Relaxed surfaces of HfPdGe (Pnma)

Miller indices refer to the conventional cell with roughly a = 6.7 Å, b = 4.0 Å, c = 7.7 Å. A slab's termination, or an adsorbate's site, needn't be the most stable one. Unless it was free, the lattice is the bulk crystal's, which may come from another functional.

A (210) slab (20 Ge, 20 Hf and 20 Pd atoms), relaxed in r2SCAN:
60
Lattice="7.6932 0 0 0 10.2997 0 0 0 26.4153" pbc="T T F"
Ge 0.953 0.328 7.417
Ge 2.894 5.478 7.417
Hf 2.383 2.836 7.836
Hf 1.463 7.986 7.836
Pd 0.505 5.063 8.199
Pd 3.342 10.213 8.199
Ge 4.85 1.892 8.378
Pd 7.282 2.296 8.36
Ge 6.69 7.042 8.378
Pd 4.258 7.446 8.36
Hf 5.239 4.611 8.637
Hf 6.301 9.76 8.637
Ge 0.96 3.356 10.133
Ge 2.887 8.505 10.133
Hf 1.445 0.626 10.21
Hf 2.402 5.776 10.21
Pd 3.419 2.786 10.509
Pd 0.428 7.936 10.509
Pd 4.376 0.165 10.81
Pd 7.163 5.315 10.81
Hf 6.241 2.375 11.083
Hf 5.299 7.525 11.083
Ge 4.757 4.805 11.292
Ge 6.783 9.954 11.292
Ge 2.895 1.187 12.607
Ge 0.951 6.337 12.607
Hf 1.423 3.63 12.762
Hf 2.423 8.78 12.762
Pd 0.471 0.712 13.113
Pd 3.376 5.862 13.113
Pd 4.317 3.157 13.302
Pd 7.223 8.306 13.302
Hf 5.27 0.239 13.653
Hf 6.27 5.389 13.653
Ge 6.742 2.681 13.808
Ge 4.798 7.831 13.808
Ge 2.936 4.214 15.123
Ge 0.91 9.364 15.123
Hf 2.394 1.493 15.333
Hf 1.453 6.643 15.333
Pd 0.53 3.703 15.605
Pd 3.317 8.853 15.605
Pd 7.266 1.082 15.907
Pd 4.274 6.232 15.907
Hf 5.292 3.243 16.206
Hf 6.248 8.393 16.206
Ge 4.807 0.513 16.283
Ge 6.733 5.663 16.283
Hf 2.454 4.408 17.778
Hf 1.392 9.558 17.778
Ge 1.003 1.977 18.037
Ge 2.843 7.126 18.037
Pd 3.435 1.573 18.055
Pd 0.412 6.722 18.055
Pd 7.188 3.956 18.216
Pd 4.352 9.106 18.216
Hf 6.23 1.033 18.58
Hf 5.31 6.183 18.58
Ge 4.799 3.54 18.999
Ge 6.74 8.69 18.999

A (001) slab (8 Ge, 8 Hf and 8 Pd atoms), relaxed in r2SCAN:
24
Lattice="3.9346 0 0 0 6.6452 0 0 0 29.4366" pbc="T T F"
Pd 2.951 2.415 7.675
Ge 2.951 5.004 7.839
Hf 0.984 0.156 8.515
Hf 0.984 3.61 9.375
Ge 2.951 1.644 9.969
Pd 2.951 5.698 10.39
Pd 0.984 0.93 11.341
Ge 0.984 4.978 11.817
Hf 2.951 3.12 12.277
Hf 2.951 6.428 13.309
Ge 0.984 1.663 13.761
Pd 0.984 4.265 14.244
Pd 2.951 2.38 15.192
Ge 2.951 4.982 15.676
Hf 0.984 0.217 16.127
Hf 0.984 3.525 17.159
Ge 2.951 1.667 17.62
Pd 2.951 5.715 18.096
Pd 0.984 0.947 19.046
Ge 0.984 5.001 19.467
Hf 2.951 3.036 20.062
Hf 2.951 6.489 20.921
Ge 0.984 1.641 21.597
Pd 0.984 4.231 21.761

A (101) slab (12 Ge, 12 Hf and 12 Pd atoms), relaxed in r2SCAN:
36
Lattice="3.9346 0 0 0 10.1658 0 0 0 28.8245" pbc="T T F"
Ge 0.984 7.591 7.33
Hf 2.951 9.587 7.838
Hf 0.984 4.919 8.138
Pd 2.951 2.867 8.41
Ge 0.984 1.22 8.499
Pd 2.951 7.023 8.957
Pd 0.984 8.982 9.761
Ge 2.951 4.755 10.081
Pd 0.984 3.172 10.457
Hf 2.951 0.98 10.735
Hf 0.984 6.321 11.151
Ge 2.951 8.393 11.258
Ge 0.984 1.783 12.528
Hf 2.951 3.864 12.707
Hf 0.984 9.241 12.959
Pd 2.951 7.009 13.39
Ge 0.984 5.451 13.787
Pd 2.951 1.206 14.005
Pd 0.984 3.138 14.82
Ge 2.951 9.059 15.037
Pd 0.984 7.5 15.435
Hf 2.951 5.268 15.865
Hf 0.984 0.48 16.118
Ge 2.951 2.561 16.297
Ge 0.984 6.117 17.567
Hf 2.951 8.188 17.673
Hf 0.984 3.364 18.09
Pd 2.951 1.172 18.368
Ge 0.984 9.755 18.744
Pd 2.951 5.528 19.064
Pd 0.984 7.487 19.868
Ge 2.951 3.124 20.326
Pd 0.984 1.477 20.414
Hf 2.951 9.591 20.686
Hf 0.984 4.923 20.987
Ge 2.951 6.919 21.494

A (112) slab (20 Ge, 20 Hf and 20 Pd atoms), relaxed in r2SCAN:
60
Lattice="7.7227 0 0 -3.7134 10.2487 0 0 0 26.5235" pbc="T T F"
Ge -0.951 4.764 7.399
Ge 2.286 2.128 7.467
Pd 0.64 6.714 7.751
Hf 4.277 3.955 7.971
Pd 4.565 1.076 8.236
Hf 2.835 9.085 8.214
Pd -2.224 10.101 8.191
Hf -0.465 2.223 8.489
Ge 0.103 8.985 8.549
Ge 3.068 6.344 8.583
Hf -2.048 7.048 8.631
Pd 1.459 4.244 8.716
Pd -1.144 4.62 10.025
Ge 0.08 0.068 10.23
Ge 4.988 2.634 10.156
Hf 2.34 1.791 10.325
Hf 0.853 6.849 10.427
Pd 3.671 7.813 10.685
Pd -1.358 9.048 10.688
Hf 1.437 10.107 10.916
Hf 3.66 4.941 11.048
Ge 1.083 4.108 11.26
Pd -0.528 2.161 11.437
Ge -1.765 6.65 11.391
Ge 2.913 0.386 12.604
Pd 4.553 2.332 12.589
Ge 2.067 8.068 12.653
Hf -1.169 4.542 13.034
Hf -3.409 9.79 12.956
Pd 1.699 5.63 13.212
Pd 4.315 6.856 13.312
Hf -0.54 7.944 13.49
Hf 1.7 2.695 13.568
Ge 6.814 1.85 13.919
Ge 3.947 4.417 13.87
Pd 1.461 10.154 13.934
Pd 2.532 0.076 15.087
Ge 0.057 5.835 15.132
Ge -2.792 8.378 15.263
Hf 2.354 7.545 15.476
Hf 4.577 2.379 15.608
Pd -0.351 3.438 15.836
Pd 2.343 4.672 15.838
Hf 5.161 5.637 16.096
Hf 7.387 0.445 16.199
Ge 1.925 2.169 16.294
Ge 1.026 9.852 16.368
Pd -0.565 7.866 16.499
Pd 4.555 8.241 17.808
Hf 0.34 5.438 17.893
Ge 2.946 6.142 17.941
Hf 2.47 0.014 18.034
Ge 5.911 3.501 17.975
Pd 5.162 1.161 18.287
Pd 0.515 2.385 18.332
Hf 3.179 3.401 18.309
Hf 1.737 8.53 18.553
Pd 5.374 5.772 18.772
Ge 7.442 0.109 19.056
Ge -0.758 7.722 19.125

A (210) slab (16 Ge, 16 Hf and 16 Pd atoms), relaxed in r2SCAN:
48
Lattice="7.6932 0 0 0 10.2997 0 0 0 23.8767" pbc="T T F"
Ge 0.958 0.352 7.425
Ge 2.888 5.502 7.425
Hf 2.376 2.858 7.843
Hf 1.471 8.008 7.843
Pd 0.5 5.074 8.212
Pd 3.347 10.224 8.212
Ge 4.854 1.906 8.331
Ge 6.686 7.056 8.331
Pd 7.284 2.317 8.369
Pd 4.256 7.467 8.369
Hf 5.236 4.626 8.633
Hf 6.304 9.776 8.633
Hf 1.445 0.626 10.215
Ge 0.964 3.358 10.168
Hf 2.401 5.776 10.215
Ge 2.883 8.508 10.168
Pd 3.426 2.782 10.478
Pd 0.421 7.932 10.478
Pd 4.383 0.167 10.821
Pd 7.157 5.317 10.821
Hf 6.229 2.365 11.051
Hf 5.311 7.515 11.051
Ge 4.753 4.791 11.292
Ge 6.787 9.941 11.292
Ge 2.941 1.222 12.585
Ge 0.906 6.371 12.585
Hf 1.464 3.648 12.826
Hf 2.383 8.798 12.826
Pd 0.536 0.696 13.055
Pd 3.31 5.845 13.055
Pd 4.267 3.231 13.398
Pd 7.272 8.38 13.398
Hf 5.292 0.236 13.662
Ge 6.729 2.654 13.709
Hf 6.248 5.386 13.662
Ge 4.81 7.804 13.709
Hf 2.457 1.386 15.243
Hf 1.39 6.536 15.243
Pd 0.41 3.695 15.508
Ge 2.84 4.106 15.545
Pd 3.437 8.845 15.508
Ge 1.007 9.256 15.545
Pd 7.194 0.938 15.665
Pd 4.346 6.088 15.665
Hf 5.317 3.154 16.034
Hf 6.223 8.304 16.034
Ge 4.805 0.511 16.452
Ge 6.735 5.66 16.452

A (210) slab with F added as an adsorbate (1 F, 16 Ge, 16 Hf and 16 Pd atoms), relaxed in r2SCAN with the first 24 atoms held:
49
Lattice="7.6932 0 0 0 10.2997 0 0 0 23.8767" pbc="T T F"
Ge 0.958 0.352 6.175
Ge 2.888 5.502 6.175
Hf 2.376 2.858 6.593
Hf 1.471 8.008 6.593
Pd 0.5 5.074 6.962
Pd 3.347 10.224 6.962
Ge 4.854 1.906 7.081
Pd 7.284 2.317 7.119
Ge 6.686 7.056 7.081
Pd 4.256 7.467 7.119
Hf 5.236 4.626 7.383
Hf 6.304 9.776 7.383
Ge 0.964 3.358 8.918
Ge 2.883 8.508 8.918
Hf 1.445 0.626 8.965
Hf 2.401 5.776 8.965
Pd 3.426 2.782 9.228
Pd 0.421 7.932 9.228
Pd 4.383 0.167 9.571
Pd 7.157 5.317 9.571
Hf 6.229 2.365 9.801
Hf 5.311 7.515 9.801
Ge 4.753 4.791 10.042
Ge 6.787 9.941 10.042
Ge 2.934 1.221 11.334
Ge 0.899 6.369 11.333
Hf 1.453 3.64 11.586
Hf 2.372 8.804 11.573
Pd 0.524 0.716 11.796
Pd 3.31 5.837 11.799
Pd 4.283 3.212 12.117
Pd 7.259 8.383 12.114
Hf 5.293 0.247 12.4
Hf 6.239 5.374 12.44
Ge 4.801 7.798 12.447
Ge 6.717 2.659 12.515
Hf 2.441 1.381 13.996
Hf 1.403 6.545 13.981
Ge 2.866 4.097 14.222
Pd 3.388 8.797 14.227
Pd 0.406 3.714 14.303
Ge 0.972 9.273 14.255
Pd 7.16 0.958 14.427
Pd 4.363 6.087 14.42
Hf 6.208 8.317 14.773
Ge 4.763 0.416 15.147
Hf 5.31 3.161 15.089
Ge 6.779 5.729 15.168
F 5.301 3.259 16.973
